Relaxed surfaces of Zr9N10In3 (P-3m1)

Miller indices refer to the conventional cell with roughly a = 3.3 Å, c = 34.0 Å. A slab's termination, or an adsorbate's site, needn't be the most stable one. Unless it was free, the lattice is the bulk crystal's, which may come from another functional.

A (0001) slab (3 In, 10 N and 9 Zr atoms), relaxed in r2SCAN with the first 17 atoms held:
22
Lattice="3.2556 0 0 -1.6278 2.8194 0 0 0 45.8354" pbc="T T F"
N 0 0 12.809
Zr 0 1.88 13.78
N 1.628 0.94 15.212
Zr 0 0 16.552
N 0 1.88 17.846
Zr 1.628 0.94 19.16
N 0 0 20.485
Zr 0 1.88 21.81
N 1.628 0.94 23.127
Zr 0 0 24.443
N 0 1.88 25.759
Zr 1.628 0.94 27.076
N 0 0 28.401
Zr 0 1.88 29.726
N 1.628 0.94 31.04
Zr 0 0 32.334
N 0 1.88 33.674
In 0 0 7.429
In 0 0 10.527
Zr 1.628 0.94 35.103
N 0 0 36.078
In 0 0 38.342

A (01-13) slab (12 In, 40 N and 36 Zr atoms), relaxed in r2SCAN with the first 33 atoms held:
88
Lattice="3.2556 0 0 -1.6278 34.9257 0 0 0 25.86" pbc="T T F"
Zr 0 24.808 10.994
Zr 0 9.022 11.06
N 0 31.768 11.194
Zr 1.628 3.693 11.421
N 1.628 10.549 11.647
In 1.628 18.487 11.603
N 1.628 26.425 11.559
Zr 1.628 33.281 11.785
N 0 5.206 12.012
Zr 0 27.952 12.147
Zr 0 12.166 12.212
In 1.628 15.527 12.342
N 0 34.787 12.378
Zr 1.628 6.719 12.603
N 1.628 29.435 12.745
N 1.628 13.336 12.889
Zr 0 1.366 12.971
N 0 24.321 13.053
N 0 8.222 13.197
Zr 0 30.938 13.339
N 1.628 2.87 13.564
In 0 22.13 13.6
Zr 1.628 25.49 13.73
Zr 1.628 9.705 13.795
N 1.628 32.451 13.93
Zr 0 4.375 14.157
In 0 19.17 14.339
N 0 27.108 14.295
N 0 11.232 14.383
Zr 0 33.964 14.52
N 1.628 5.889 14.748
Zr 1.628 12.849 14.948
Zr 1.628 28.635 14.882
N 0 23.006 7.614
Zr 0 0.121 7.712
N 1.628 1.54 8.042
N 0 7.105 7.965
In 0 20.916 8.149
Zr 0 29.648 8.06
Zr 1.628 24.048 8.243
Zr 1.628 8.307 8.392
N 1.628 31.067 8.435
Zr 0 2.946 8.808
N 0 9.902 8.925
In 0 17.898 8.929
N 0 25.789 8.881
Zr 0 32.507 9.059
N 1.628 4.471 9.286
Zr 1.628 27.14 9.365
Zr 1.628 11.315 9.614
Zr 0 5.963 9.684
In 0 14.835 9.695
N 1.628 34.091 9.65
N 0 28.708 10.018
N 0 12.631 10.088
Zr 1.628 0.669 10.262
N 1.628 23.655 10.283
N 1.628 7.49 10.405
Zr 1.628 30.239 10.624
N 0 2.2 10.852
In 1.628 21.489 10.95
In 0 16.168 14.998
N 0 0.578 15.174
Zr 0 7.424 15.327
N 0 30.151 15.541
N 0 14 15.66
N 1.628 25.024 15.85
Zr 1.628 2.126 15.875
N 1.628 8.951 15.923
Zr 1.628 31.654 16.233
N 0 3.607 16.298
In 1.628 22.816 16.253
Zr 0 26.333 16.33
Zr 0 10.509 16.57
N 0 33.14 16.596
Zr 1.628 5.131 16.774
In 1.628 19.741 17.018
N 1.628 27.743 17.017
N 1.628 11.866 17.062
Zr 1.628 34.729 17.198
N 0 6.538 17.539
N 1.628 0.98 17.617
Zr 0 29.34 17.559
Zr 0 13.597 17.7
In 1.628 16.728 17.806
Zr 1.628 7.953 17.866
N 1.628 30.538 17.979
N 1.628 14.641 18.332

A (01-12) slab (12 In, 40 N and 36 Zr atoms), relaxed in r2SCAN:
88
Lattice="3.2556 0 0 0 34.352 0 0 0 26.062" pbc="T T F"
Zr 0 3.006 7.734
Zr 1.628 8.363 7.787
N 0 22.898 7.966
N 1.628 4.403 8.224
N 0 9.761 8.253
In 0 20.772 8.287
N 1.628 28.242 8.364
N 0 33.521 8.401
Zr 1.628 23.882 8.689
Zr 1.628 0.34 8.758
Zr 0 29.376 8.892
Zr 0 5.766 8.958
In 0 17.74 8.998
Zr 1.628 11.138 9.101
N 0 25.534 9.482
N 0 1.956 9.577
N 1.628 7.307 9.645
In 0 14.673 9.551
N 1.628 30.905 9.618
N 0 12.448 9.668
Zr 1.628 26.905 9.951
Zr 0 32.342 10.099
Zr 1.628 3.403 10.345
Zr 0 8.752 10.389
N 1.628 23.321 10.694
N 0 28.406 10.83
N 1.628 33.823 10.909
N 0 4.881 11.026
N 1.628 10.272 11.083
In 1.628 21.106 11.099
Zr 0 24.413 11.494
Zr 0 0.982 11.601
Zr 1.628 29.908 11.636
Zr 1.628 6.371 11.698
Zr 0 11.835 11.734
In 1.628 18.104 11.722
N 1.628 25.989 12.169
In 1.628 15.137 12.299
N 0 31.378 12.267
N 1.628 2.376 12.416
N 0 7.799 12.444
N 1.628 12.89 12.546
Zr 0 27.424 12.919
Zr 1.628 32.811 13.006
Zr 0 3.855 13.056
Zr 1.628 9.242 13.143
N 0 23.776 13.516
N 1.628 28.867 13.618
N 0 34.29 13.646
N 1.628 5.288 13.795
In 0 21.529 13.763
N 0 10.677 13.893
In 0 18.562 14.34
Zr 1.628 24.831 14.328
Zr 0 6.758 14.426
Zr 0 30.295 14.364
Zr 1.628 1.332 14.461
Zr 1.628 12.253 14.568
In 0 15.56 14.963
N 0 26.394 14.979
N 1.628 31.785 15.036
N 0 2.843 15.153
N 1.628 8.26 15.232
N 0 13.345 15.368
Zr 1.628 27.914 15.673
Zr 0 33.263 15.717
Zr 1.628 4.324 15.963
Zr 0 9.761 16.111
N 0 5.761 16.444
N 1.628 24.218 16.394
N 0 29.359 16.417
N 1.628 0.358 16.485
In 1.628 21.993 16.511
N 1.628 11.132 16.58
Zr 0 25.528 16.961
In 1.628 18.926 17.064
Zr 1.628 30.9 17.104
Zr 1.628 7.29 17.17
Zr 0 1.974 17.304
Zr 0 12.784 17.373
N 1.628 3.145 17.661
N 0 8.424 17.698
In 1.628 15.894 17.775
N 1.628 26.905 17.809
N 0 32.263 17.838
N 1.628 13.768 18.096
Zr 0 28.303 18.275
Zr 1.628 33.66 18.328

A (01-12) slab (12 In, 40 N and 36 Zr atoms), relaxed in r2SCAN:
88
Lattice="3.2556 0 0 0 34.352 0 0 0 26.3152" pbc="T T F"
Zr 0 25.63 7.85
Zr 1.628 31.017 7.866
N 0 21.833 8.274
N 1.628 26.995 8.342
N 0 32.395 8.295
N 1.628 3.609 8.533
N 0 8.988 8.535
In 0 19.743 8.666
Zr 1.628 22.881 8.883
Zr 0 4.745 9.031
Zr 1.628 10.221 9.019
In 0 16.745 9.145
Zr 0 28.41 9.072
Zr 1.628 33.748 9.16
In 0 13.736 9.589
N 0 0.884 9.703
N 1.628 6.321 9.722
N 0 11.552 9.71
N 0 24.643 9.701
N 1.628 29.948 9.733
Zr 0 7.767 10.139
Zr 1.628 2.329 10.192
Zr 1.628 26.077 10.47
Zr 0 31.384 10.461
N 0 3.853 10.996
N 1.628 9.251 10.986
N 1.628 22.441 10.998
N 1.628 32.876 11.136
N 0 27.531 11.161
In 1.628 20.265 11.421
Zr 0 10.914 11.741
Zr 0 23.565 11.718
Zr 1.628 5.374 11.766
In 1.628 17.221 11.842
Zr 1.628 29.001 11.791
Zr 0 34.328 11.841
In 1.628 14.177 12.283
N 1.628 1.468 12.367
N 0 6.83 12.382
N 1.628 11.943 12.531
N 0 30.433 12.535
N 1.628 25.094 12.563
Zr 0 2.893 13.107
Zr 1.628 8.257 13.094
Zr 0 26.558 13.221
Zr 1.628 31.922 13.208
N 1.628 4.382 13.78
N 0 9.721 13.752
N 0 22.872 13.784
N 1.628 27.984 13.934
N 0 33.347 13.948
In 0 20.638 14.032
Zr 1.628 0.487 14.474
Zr 0 5.814 14.524
In 0 17.593 14.473
Zr 0 29.44 14.55
Zr 1.628 11.25 14.597
Zr 1.628 23.901 14.574
In 0 14.55 14.894
N 0 1.939 15.179
N 1.628 7.283 15.155
N 0 12.373 15.317
N 0 25.564 15.329
N 1.628 30.962 15.32
Zr 0 8.738 15.845
Zr 1.628 3.431 15.854
Zr 0 32.485 16.123
Zr 1.628 27.048 16.176
N 0 4.867 16.582
N 1.628 10.172 16.614
N 1.628 23.263 16.605
N 0 28.494 16.593
N 1.628 33.931 16.612
In 1.628 21.079 16.726
Zr 0 1.066 17.155
Zr 1.628 6.405 17.243
In 1.628 18.07 17.17
Zr 0 24.594 17.296
Zr 1.628 30.07 17.284
Zr 0 11.933 17.432
In 1.628 15.072 17.649
N 1.628 25.827 17.78
N 0 31.206 17.782
N 1.628 2.42 18.02
N 0 7.82 17.973
N 1.628 12.982 18.041
Zr 0 3.797 18.449
Zr 1.628 9.184 18.465

A (01-13) slab (12 In, 40 N and 36 Zr atoms), relaxed in r2SCAN with the first 33 atoms held:
88
Lattice="3.2556 0 0 -1.6278 34.9257 0 0 0 25.8762" pbc="T T F"
N 0 12.653 10.912
Zr 1.628 0.683 10.994
N 1.628 23.638 11.076
N 1.628 7.539 11.22
Zr 1.628 30.255 11.362
N 0 2.188 11.587
In 1.628 21.447 11.623
Zr 0 9.022 11.819
Zr 0 24.808 11.753
N 0 31.768 11.953
Zr 1.628 3.693 12.18
N 1.628 26.425 12.318
N 1.628 10.549 12.406
In 1.628 18.487 12.362
Zr 1.628 33.281 12.544
N 0 5.206 12.771
Zr 0 27.952 12.905
Zr 0 12.166 12.971
In 1.628 15.527 13.101
N 0 34.787 13.137
Zr 1.628 6.719 13.362
N 1.628 29.435 13.504
N 1.628 13.336 13.648
Zr 0 1.366 13.73
N 0 24.321 13.812
N 0 8.222 13.956
Zr 0 30.938 14.097
N 1.628 2.87 14.323
In 0 22.13 14.359
Zr 1.628 25.49 14.488
Zr 1.628 9.705 14.554
N 1.628 32.451 14.688
Zr 0 4.375 14.916
In 1.628 14.214 7.59
Zr 0 10.71 7.664
N 0 33.677 7.907
Zr 1.628 5.402 8.082
N 1.628 11.876 8.1
N 1.628 28.309 8.274
Zr 1.628 34.857 8.317
N 0 22.976 8.364
N 0 6.81 8.482
Zr 0 29.488 8.691
In 0 20.875 8.815
N 1.628 1.545 8.876
Zr 1.628 24.004 9.019
Zr 1.628 8.256 9.102
N 1.628 31.084 9.279
Zr 0 2.939 9.426
N 0 9.876 9.655
In 0 17.881 9.666
N 0 25.722 9.652
Zr 0 32.549 9.662
Zr 1.628 27.14 9.989
N 1.628 4.501 10.051
Zr 1.628 11.466 10.255
N 1.628 34.07 10.348
In 0 14.821 10.357
Zr 0 6.012 10.668
N 0 28.698 10.712
In 0 19.163 14.977
N 0 27.093 15.037
N 0 11.15 15.124
Zr 0 33.984 15.257
N 1.628 5.925 15.565
Zr 1.628 28.667 15.622
In 0 16.323 15.766
N 0 0.566 15.859
Zr 1.628 13.125 15.887
N 0 14.283 16.243
N 0 30.164 16.235
Zr 0 7.43 16.276
Zr 1.628 2.128 16.483
N 1.628 8.917 16.588
N 1.628 25.038 16.626
Zr 1.628 31.739 16.832
In 1.628 22.842 16.999
N 0 3.519 17.051
Zr 0 26.373 17.076
Zr 0 10.605 17.189
N 0 33.171 17.449
N 1.628 11.741 17.548
Zr 1.628 5.118 17.592
In 1.628 19.74 17.664
N 1.628 27.82 17.821
Zr 1.628 34.601 17.827
N 0 6.314 18.01
Zr 0 29.245 18.179
